Relaxed crystal structures

Ca5VO6 (C2/m), relaxed in r2SCAN:
{"group": "C2/m", "cell": {"a": 17.228, "b": 3.332, "c": 5.76, "beta": 109.67}, "sites": [["V", "2a", 0, 0, 0], ["Ca", "2d", 0, 0.5, 0.5], ["Ca", "4i", 0.3358, 0, -0.0003], ["Ca", "4i", 0.1635, 0, 0.4925], ["O", "4i", 0.9196, 0, 0.2418], ["O", "4i", 0.5764, 0, 0.2312], ["O", "4i", 0.2518, 0, 0.2567]]}

Ca2LaRuO6 (P21), relaxed in r2SCAN:
{"group": "P2_1", "cell": {"a": 5.615, "b": 5.849, "c": 9.818, "beta": 124.78}, "sites": [["Ru", "2a", -0.0081, 0, 0.7443], ["Ca", "2a", 0.5144, -0.0017, 0.2634], ["Ca", "2a", 0.2387, 0.9426, 0.5055], ["La", "2a", 0.7633, 0.0538, 0.9991], ["O", "2a", 0.3332, 0.9624, 0.9828], ["O", "2a", 0.6565, 0.0554, 0.5258], ["O", "2a", 0.7684, 0.8139, 0.802], ["O", "2a", 0.2315, 0.1773, 0.7004], ["O", "2a", 0.8822, 0.2747, 0.8167], ["O", "2a", 0.1048, 0.7192, 0.6874]]}
